Relaxed structures: Im-3m Li(110) on Pnnm PtGe2(010)

6 cells of Li(110) on 3 of PtGe2(010), with [1-1-1] along [001]; the film is strained by +1.5% and −2.3% in the plane and +0.1% along its normal. The learned potential PET-MAD placed the film on the substrate, for up to three pairs of terminations. DFT then relaxed up to 6 Å on each side of the interface, with the rest of the substrate held and the rest of the film rigid, and the same atoms of each slab alone.

The interface (Ge24Li30Pt12), relaxed in r2SCAN+rVV10:
66
Lattice="2.9385 0 0 0 17.2765 0 0 0 35.84" pbc="T T F"
Ge 0.002 4.778 7.013
Ge 0.002 10.537 7.013
Ge 0.002 16.296 7.013
Pt 1.472 2.918 7.883
Pt 1.472 8.677 7.883
Pt 1.472 14.436 7.883
Ge 0.007 0.987 8.568
Ge 0.007 6.746 8.568
Ge 0.007 12.505 8.568
Ge 1.474 3.84 10.152
Ge 1.474 9.598 10.152
Ge 1.474 15.357 10.152
Pt 0.002 0.008 10.905
Pt 0.002 5.766 10.905
Pt 0.002 11.525 10.905
Ge 1.473 1.896 11.716
Ge 1.473 7.654 11.716
Ge 1.473 13.413 11.716
Ge 0.001 4.808 13.22
Ge 0 10.581 13.242
Ge 0.005 16.308 13.213
Pt 1.468 2.893 13.985
Pt 1.469 8.67 14.022
Pt 1.479 14.404 13.999
Ge 0.004 0.976 14.758
Ge 2.934 6.742 14.784
Ge 0.007 12.502 14.838
Ge 1.46 3.815 16.292
Ge 1.496 15.355 16.295
Ge 1.456 9.65 16.36
Pt 0.034 0.007 17.06
Pt 2.909 5.713 17.084
Pt 2.932 11.563 17.192
Ge 1.532 1.876 17.889
Ge 1.422 7.58 17.868
Ge 1.477 13.504 18.024
Li 2.903 9.42 18.844
Li 1.521 15.921 18.857
Li 1.345 4.189 18.958
Li 1.43 11.55 19.51
Li 0.106 0.911 19.733
Li 2.822 6.569 19.726
Li 0.028 13.957 20.576
Li 1.475 8.471 21.497
Li 2.147 2.671 21.579
Li 1.484 16.714 21.836
Li 0.899 5.39 21.941
Li 2.834 11.156 21.939
Li 0.685 1.068 24.14
Li 1.664 3.947 24.14
Li 2.644 6.827 24.14
Li 0.685 9.706 24.14
Li 1.664 12.586 24.14
Li 2.644 15.465 24.14
Li 2.643 2.51 26.556
Li 0.684 5.389 26.556
Li 1.664 8.268 26.556
Li 2.643 11.148 26.556
Li 0.684 14.027 26.556
Li 1.664 16.907 26.556
Li 0.688 1.075 28.917
Li 1.667 3.955 28.917
Li 2.647 6.834 28.917
Li 0.688 9.714 28.917
Li 1.667 12.593 28.917
Li 2.647 15.472 28.917

The strained slab of Im-3m Li(110) alone (Li30), relaxed in r2SCAN+rVV10:
30
Lattice="2.9385 0 0 0 17.2765 0 0 0 23.04" pbc="T T F"
Li 0.721 1.029 6.746
Li 1.701 3.908 6.746
Li 2.68 6.788 6.746
Li 0.721 9.667 6.746
Li 1.701 12.546 6.746
Li 2.68 15.426 6.746
Li 2.679 2.463 9.106
Li 0.72 5.343 9.106
Li 1.699 8.222 9.106
Li 2.679 11.102 9.106
Li 0.72 13.981 9.106
Li 1.699 16.86 9.106
Li 0.72 1.021 11.517
Li 1.699 3.901 11.517
Li 2.679 6.78 11.517
Li 0.72 9.659 11.517
Li 1.699 12.539 11.517
Li 2.679 15.418 11.517
Li 2.678 2.462 13.932
Li 0.719 5.342 13.932
Li 1.698 8.221 13.932
Li 2.678 11.101 13.932
Li 0.719 13.98 13.932
Li 1.698 16.86 13.932
Li 0.722 1.028 16.294
Li 1.702 3.908 16.294
Li 2.681 6.787 16.294
Li 0.722 9.667 16.294
Li 1.702 12.546 16.294
Li 2.681 15.425 16.294
